Relaxed structures: P4/nmm LiOH(001) on Fm-3m BaO(100)

5 cells of LiOH(001) on 4 of BaO(100), with [2-10] along [011]; the film is strained by −0.4% and −0.4% in the plane and +0.6% along its normal. The learned potential PET-MAD placed the film on the substrate, for up to three pairs of terminations. DFT then relaxed up to 6 Å on each side of the interface, with the rest of the substrate held and the rest of the film rigid, and the same atoms of each slab alone.

The interface (28 Ba, 50 H, 50 Li and 78 O atoms), relaxed in r2SCAN+rVV10:
206
Lattice="7.8013 0 0 0 7.8013 0 0 0 51.2" pbc="T T F"
Ba -0.001 3.9 6.621
Ba 3.9 3.9 6.621
Ba -0.001 7.8 6.621
Ba 3.9 7.8 6.621
O 1.946 1.942 6.759
O 5.846 1.942 6.759
O 1.946 5.843 6.759
O 5.846 5.843 6.759
O 3.893 0.004 9.293
O 7.794 0.004 9.293
O 3.893 3.905 9.293
O 7.794 3.905 9.293
Ba 1.953 1.954 9.351
Ba 5.854 1.954 9.351
Ba 1.953 5.855 9.351
Ba 5.854 5.855 9.351
Ba 0 0 12.131
Ba 3.901 0 12.131
O 1.95 1.95 12.131
O 5.851 1.95 12.131
Ba 0 3.901 12.131
Ba 3.901 3.901 12.131
O 1.95 5.851 12.131
O 5.851 5.851 12.131
O 0 0 14.889
O 3.901 0 14.889
Ba 1.95 1.95 14.889
Ba 5.851 1.95 14.889
O 0 3.901 14.889
O 3.901 3.901 14.889
Ba 1.95 5.851 14.889
Ba 5.851 5.851 14.889
Ba 0 0 17.647
Ba 3.901 0 17.647
O 1.95 1.95 17.647
O 5.851 1.95 17.647
Ba 0 3.901 17.647
Ba 3.901 3.901 17.647
O 1.95 5.851 17.647
O 5.851 5.851 17.647
O 7.785 0.008 20.43
Ba 1.964 1.935 20.408
Ba 5.85 1.955 20.424
O 0.012 3.905 20.41
O 3.898 3.889 20.442
Ba 1.979 5.875 20.39
Ba 5.839 5.864 20.396
O 3.92 0.024 20.523
Ba 0.114 3.958 23.045
O 5.834 5.817 23.008
O 1.967 5.885 23.015
Ba 7.725 0.013 23.134
O 1.928 1.9 23.057
O 5.901 2.02 23.174
Ba 3.964 3.871 23.155
Ba 3.839 7.792 23.259
H 2.454 5.534 24.535
H 5.932 6.348 24.533
H 1.605 1.208 24.692
H 5.121 2.073 24.752
H 6.932 3.022 25.171
O 2.86 5.266 25.436
O 1.385 0.669 25.513
O 6.008 6.795 25.454
O 4.581 2.154 25.598
O 7.438 3.564 25.798
Li 4.414 6.042 26.324
Li 2.107 6.847 26.338
Li 7.58 7.569 26.327
Li 5.292 0.515 26.407
Li 2.973 1.401 26.417
Li 3.675 3.736 26.356
Li 1.32 4.448 26.381
Li 6.714 5.243 26.452
Li 0.581 2.076 26.618
Li 5.937 2.865 26.888
O 0.549 6.033 27.184
O 3.68 7.593 27.215
O 2.175 2.945 27.277
O 5.124 4.547 27.342
O 6.817 1.203 27.382
H 0.553 6.079 28.144
H 2.256 3.021 28.231
H 3.689 7.534 28.174
H 6.847 0.99 28.318
H 4.975 4.689 28.28
H 1.353 0.56 28.76
H 4.398 2.049 28.762
H 7.584 3.674 28.76
H 2.836 5.236 28.759
H 5.99 6.748 28.759
O 1.319 0.538 29.72
O 4.44 2.098 29.72
O 7.56 3.659 29.72
O 2.88 5.219 29.72
O 6 6.779 29.72
Li 5.219 0.537 30.57
Li 2.879 1.318 30.571
Li 0.538 2.098 30.57
Li 5.999 2.878 30.571
Li 3.659 3.658 30.57
Li 1.319 4.439 30.571
Li 6.779 5.218 30.57
Li 4.439 5.999 30.571
Li 2.098 6.779 30.57
Li 7.56 7.559 30.571
O 6.779 1.318 31.42
O 2.098 2.878 31.42
O 5.219 4.439 31.42
O 0.538 5.999 31.42
O 3.658 7.559 31.42
H 6.779 1.32 32.385
H 2.099 2.88 32.385
H 5.219 4.44 32.385
H 0.538 6 32.385
H 3.659 7.561 32.385
H 1.32 0.539 32.867
H 4.441 2.099 32.867
H 7.561 3.659 32.867
H 2.881 5.22 32.867
H 6.001 6.78 32.867
O 1.319 0.538 33.831
O 4.44 2.098 33.831
O 7.56 3.659 33.831
O 2.88 5.219 33.831
O 6 6.779 33.831
Li 5.219 0.537 34.681
Li 2.879 1.318 34.682
Li 0.538 2.098 34.681
Li 5.999 2.878 34.682
Li 3.659 3.658 34.681
Li 1.319 4.439 34.682
Li 6.779 5.218 34.681
Li 4.439 5.999 34.682
Li 2.098 6.779 34.681
Li 7.56 7.559 34.682
O 6.779 1.318 35.532
O 2.098 2.878 35.532
O 5.219 4.439 35.532
O 0.538 5.999 35.532
O 3.658 7.559 35.532
H 6.779 1.32 36.496
H 2.099 2.88 36.496
H 5.219 4.44 36.496
H 0.538 6 36.496
H 3.659 7.561 36.496
H 1.32 0.539 36.979
H 4.441 2.099 36.979
H 7.561 3.659 36.979
H 2.881 5.22 36.979
H 6.001 6.78 36.979
O 1.319 0.538 37.943
O 4.44 2.098 37.943
O 7.56 3.659 37.943
O 2.88 5.219 37.943
O 6 6.779 37.943
Li 5.219 0.537 38.793
Li 2.879 1.318 38.794
Li 0.538 2.098 38.793
Li 5.999 2.878 38.794
Li 3.659 3.658 38.793
Li 1.319 4.439 38.794
Li 6.779 5.218 38.793
Li 4.439 5.999 38.794
Li 2.098 6.779 38.793
Li 7.56 7.559 38.794
O 6.779 1.318 39.644
O 2.098 2.878 39.644
O 5.219 4.439 39.644
O 0.538 5.999 39.644
O 3.658 7.559 39.644
H 6.772 1.316 40.604
H 2.091 2.876 40.604
H 5.212 4.436 40.604
H 0.531 5.997 40.604
H 3.652 7.557 40.604
H 1.317 0.531 41.089
H 4.437 2.091 41.089
H 7.558 3.651 41.089
H 2.877 5.212 41.089
H 5.998 6.772 41.089
O 1.329 0.536 42.048
O 4.45 2.097 42.048
O 7.57 3.657 42.048
O 2.889 5.217 42.048
O 6.01 6.777 42.048
Li 5.226 0.536 42.897
Li 2.887 1.316 42.898
Li 0.545 2.096 42.897
Li 6.007 2.877 42.898
Li 3.666 3.657 42.897
Li 1.327 4.437 42.898
Li 6.786 5.217 42.897
Li 4.447 5.997 42.898
Li 2.106 6.777 42.897
Li 7.568 7.558 42.898
O 6.788 1.316 43.745
O 2.107 2.877 43.745
O 5.228 4.437 43.745
O 0.547 5.997 43.745
O 3.667 7.557 43.745
H 6.787 1.311 44.701
H 2.106 2.871 44.701
H 5.227 4.431 44.701
H 0.546 5.991 44.701
H 3.666 7.552 44.701

The strained slab of P4/nmm LiOH(001) alone (50 H, 50 Li and 50 O atoms), relaxed in r2SCAN+rVV10:
150
Lattice="7.8013 0 0 0 7.8013 0 0 0 33.6" pbc="T T F"
H 1.324 0.542 6.781
H 4.445 2.102 6.781
H 7.565 3.662 6.781
H 2.884 5.223 6.781
H 6.005 6.783 6.781
O 1.324 0.545 7.737
O 4.445 2.106 7.737
O 7.565 3.666 7.737
O 2.884 5.226 7.737
O 6.005 6.787 7.737
Li 5.224 0.546 8.583
Li 2.884 1.326 8.585
Li 0.544 2.106 8.583
Li 6.004 2.886 8.585
Li 3.664 3.666 8.583
Li 1.324 4.447 8.585
Li 6.785 5.226 8.583
Li 4.444 6.007 8.585
Li 2.104 6.787 8.583
Li 7.565 7.567 8.585
O 6.787 1.326 9.433
O 2.106 2.886 9.433
O 5.226 4.447 9.433
O 0.545 6.007 9.433
O 3.666 7.567 9.433
H 6.777 1.322 10.393
H 2.096 2.882 10.393
H 5.217 4.442 10.393
H 0.536 6.003 10.393
H 3.656 7.563 10.393
H 1.321 0.547 10.879
H 4.442 2.107 10.879
H 7.562 3.667 10.879
H 2.881 5.228 10.879
H 6.002 6.788 10.879
O 1.326 0.547 11.838
O 4.446 2.108 11.838
O 7.567 3.668 11.838
O 2.886 5.228 11.838
O 6.006 6.788 11.838
Li 5.225 0.547 12.688
Li 2.885 1.328 12.689
Li 0.544 2.107 12.688
Li 6.006 2.888 12.689
Li 3.665 3.668 12.688
Li 1.325 4.448 12.689
Li 6.785 5.228 12.688
Li 4.445 6.008 12.689
Li 2.105 6.788 12.688
Li 7.566 7.569 12.689
O 6.785 1.328 13.539
O 2.104 2.888 13.539
O 5.225 4.448 13.539
O 0.544 6.009 13.539
O 3.665 7.569 13.539
H 6.786 1.329 14.503
H 2.105 2.889 14.503
H 5.225 4.45 14.503
H 0.545 6.01 14.503
H 3.665 7.57 14.503
H 1.327 0.548 14.986
H 4.447 2.109 14.986
H 7.568 3.669 14.986
H 2.887 5.229 14.986
H 6.008 6.789 14.986
O 1.326 0.547 15.95
O 4.446 2.108 15.95
O 7.567 3.668 15.95
O 2.886 5.228 15.95
O 6.006 6.788 15.95
Li 5.225 0.547 16.8
Li 2.885 1.328 16.801
Li 0.544 2.107 16.8
Li 6.006 2.888 16.801
Li 3.665 3.668 16.8
Li 1.325 4.448 16.801
Li 6.785 5.228 16.8
Li 4.445 6.008 16.801
Li 2.105 6.788 16.8
Li 7.566 7.569 16.801
O 6.785 1.328 17.651
O 2.104 2.888 17.651
O 5.225 4.448 17.651
O 0.544 6.009 17.651
O 3.665 7.569 17.651
H 6.786 1.329 18.615
H 2.105 2.889 18.615
H 5.225 4.45 18.615
H 0.545 6.01 18.615
H 3.665 7.57 18.615
H 1.327 0.548 19.098
H 4.447 2.109 19.098
H 7.568 3.669 19.098
H 2.887 5.229 19.098
H 6.008 6.789 19.098
O 1.326 0.547 20.062
O 4.446 2.108 20.062
O 7.567 3.668 20.062
O 2.886 5.228 20.062
O 6.006 6.788 20.062
Li 5.225 0.547 20.912
Li 2.885 1.328 20.913
Li 0.544 2.107 20.912
Li 6.006 2.888 20.913
Li 3.665 3.668 20.912
Li 1.325 4.448 20.913
Li 6.785 5.228 20.912
Li 4.445 6.008 20.913
Li 2.105 6.788 20.912
Li 7.566 7.569 20.913
O 6.785 1.328 21.763
O 2.104 2.888 21.763
O 5.225 4.448 21.763
O 0.544 6.009 21.763
O 3.665 7.569 21.763
H 6.779 1.325 22.723
H 2.098 2.885 22.723
H 5.218 4.446 22.723
H 0.537 6.006 22.723
H 3.658 7.566 22.723
H 1.323 0.54 23.207
H 4.444 2.1 23.207
H 7.564 3.661 23.207
H 2.883 5.221 23.207
H 6.004 6.781 23.207
O 1.335 0.546 24.167
O 4.456 2.106 24.167
O 7.577 3.667 24.167
O 2.896 5.227 24.167
O 6.016 6.787 24.167
Li 5.232 0.546 25.016
Li 2.893 1.326 25.017
Li 0.552 2.106 25.016
Li 6.014 2.886 25.017
Li 3.672 3.666 25.016
Li 1.333 4.447 25.017
Li 6.793 5.226 25.016
Li 4.453 6.007 25.017
Li 2.112 6.787 25.016
Li 7.574 7.567 25.017
O 6.794 1.326 25.863
O 2.113 2.886 25.863
O 5.234 4.446 25.863
O 0.553 6.007 25.863
O 3.674 7.567 25.863
H 6.793 1.32 26.819
H 2.112 2.88 26.819
H 5.233 4.441 26.819
H 0.552 6.001 26.819
H 3.673 7.561 26.819
